Relaxed structures: Pca21 CoAsS(010) on Pm-3m SrTiO3(100)

1 cell of CoAsS(010) on 2 of SrTiO3(100), with [100] along [011]; the film is strained by −0.4% and −0.5% in the plane and +0.2% along its normal. The learned potential PET-MAD placed the film on the substrate, for up to three pairs of terminations. DFT then relaxed up to 6 Å on each side of the interface, with the rest of the substrate held and the rest of the film rigid, and the same atoms of each slab alone.

The strained slab of Pca21 CoAsS(010) alone (16 As, 16 Co and 16 S atoms), relaxed in r2SCAN+rVV10:
48
Lattice="3.902 3.902 0 -3.902 3.902 0 0 0 34.56" pbc="T T F"
S -1.282 2.252 6.915
S -2.26 5.178 6.914
Co -0.309 0.43 7.613
Co -0.438 4.204 7.612
As 1.601 3.224 8.142
As 0.672 6.195 8.143
As -0.372 1.304 9.684
As -1.311 4.266 9.684
Co 1.607 2.344 10.371
Co 1.55 6.19 10.372
S 0.562 4.258 10.993
S -0.364 7.235 10.994
S -1.393 2.309 12.441
S -2.313 5.287 12.439
Co -0.347 0.385 13.056
Co -0.39 4.247 13.055
As 1.588 3.24 13.775
As 0.654 6.21 13.777
As -0.362 1.292 15.223
As -1.296 4.259 15.223
Co 1.605 2.335 15.943
Co 1.559 6.199 15.944
S 0.559 4.258 16.556
S -0.364 7.24 16.559
S -1.393 2.309 18.004
S -2.313 5.287 18.003
Co -0.347 0.385 18.62
Co -0.39 4.247 18.618
As 1.588 3.24 19.339
As 0.654 6.21 19.34
As -0.362 1.292 20.787
As -1.296 4.259 20.786
Co 1.605 2.335 21.506
Co 1.559 6.199 21.508
S 0.559 4.258 22.12
S -0.364 7.24 22.123
S -1.38 2.31 23.567
S -2.314 5.276 23.565
Co -0.345 0.404 24.162
Co -0.408 4.244 24.161
As 1.58 3.264 24.863
As 0.633 6.22 24.864
As -0.368 1.312 26.427
As -1.312 4.267 26.422
Co 1.629 2.413 26.937
Co 1.484 6.171 26.937
S 0.642 4.241 27.623
S -0.344 7.159 27.623

The interface (16 As, 16 Co, 30 O, 16 S, 10 Sr and 10 Ti atoms), relaxed in r2SCAN+rVV10:
98
Lattice="3.902 3.902 0 -3.902 3.902 0 0 0 56" pbc="T T F"
O 0.046 1.979 7.502
O -1.913 3.936 7.496
O 1.989 3.936 7.496
O 0.046 5.881 7.502
Ti 1.89 1.905 7.59
Ti 1.89 5.807 7.59
Sr -0.035 3.886 9.33
Sr 3.867 3.886 9.33
O -1.932 1.957 9.43
O -1.932 5.859 9.43
Ti 1.908 1.948 11.398
O 0.022 1.952 11.381
O -1.923 3.902 11.381
O 1.979 3.902 11.381
Ti 1.908 5.85 11.398
O 0.022 5.854 11.381
Sr 0 0 13.32
O -1.951 1.951 13.32
O 1.951 1.951 13.32
Sr 0 3.902 13.32
Ti -1.951 1.951 15.271
O 0 1.951 15.271
Ti 1.951 1.951 15.271
O -1.951 3.902 15.271
O 1.951 3.902 15.271
O 0 5.853 15.271
Sr 0 0 17.222
O -1.951 1.951 17.222
O 1.951 1.951 17.222
Sr 0 3.902 17.222
Ti -1.951 1.951 19.173
O 0 1.951 19.173
Ti 1.951 1.951 19.173
O -1.951 3.902 19.173
O 1.951 3.902 19.173
O 0 5.853 19.173
Sr -0.005 0.004 21.087
O 1.934 1.937 21.11
O -1.941 1.965 21.11
Sr -0.006 3.905 21.088
O 1.929 3.905 23.037
O -0.009 5.87 23.037
O -0.009 1.945 23.098
Ti 1.94 1.962 23.127
O -1.95 3.905 23.099
Ti 1.936 5.859 23.127
Sr -0.001 3.929 24.828
Sr 3.868 3.898 24.824
O 1.997 2 25.032
O 1.894 5.797 25.031
S -0.292 3.149 27.764
S -3.214 4.129 27.768
Co 1.553 2.176 28.405
Co -2.241 2.283 28.406
As 2.638 4.159 28.97
As -0.323 5.098 28.97
As 0.675 2.222 30.499
As -2.292 3.157 30.501
Co 3.53 4.148 31.19
Co -0.316 4.203 31.189
S 1.616 5.192 31.813
S -1.361 6.117 31.812
S -0.336 3.245 33.255
S -3.318 4.169 33.257
Co 1.587 2.205 33.87
Co 1.63 6.147 33.872
As 2.631 4.168 34.593
As -0.337 5.1 34.591
As 0.681 2.217 36.038
As -2.287 3.152 36.039
Co -0.32 4.195 36.758
Co 3.536 4.157 36.76
S 1.613 5.199 37.375
S -1.366 6.119 37.372
S -0.336 3.245 38.819
S -3.318 4.169 38.82
Co 1.587 2.205 39.434
Co 1.63 6.147 39.435
As 2.631 4.168 40.156
As -0.337 5.1 40.154
As 0.681 2.217 41.602
As -2.287 3.152 41.603
Co -0.32 4.195 42.322
Co 3.536 4.157 42.323
S 1.613 5.199 42.938
S -1.366 6.119 42.936
S -0.337 3.234 44.381
S -3.305 4.17 44.383
Co 1.568 2.202 44.977
Co 1.632 6.166 44.978
As 2.61 4.178 45.68
As -0.345 5.124 45.679
As 0.665 2.225 47.238
As -2.293 3.172 47.242
Co 3.461 4.13 47.752
Co -0.296 4.273 47.752
S 1.633 5.117 48.439
S -1.283 6.101 48.439
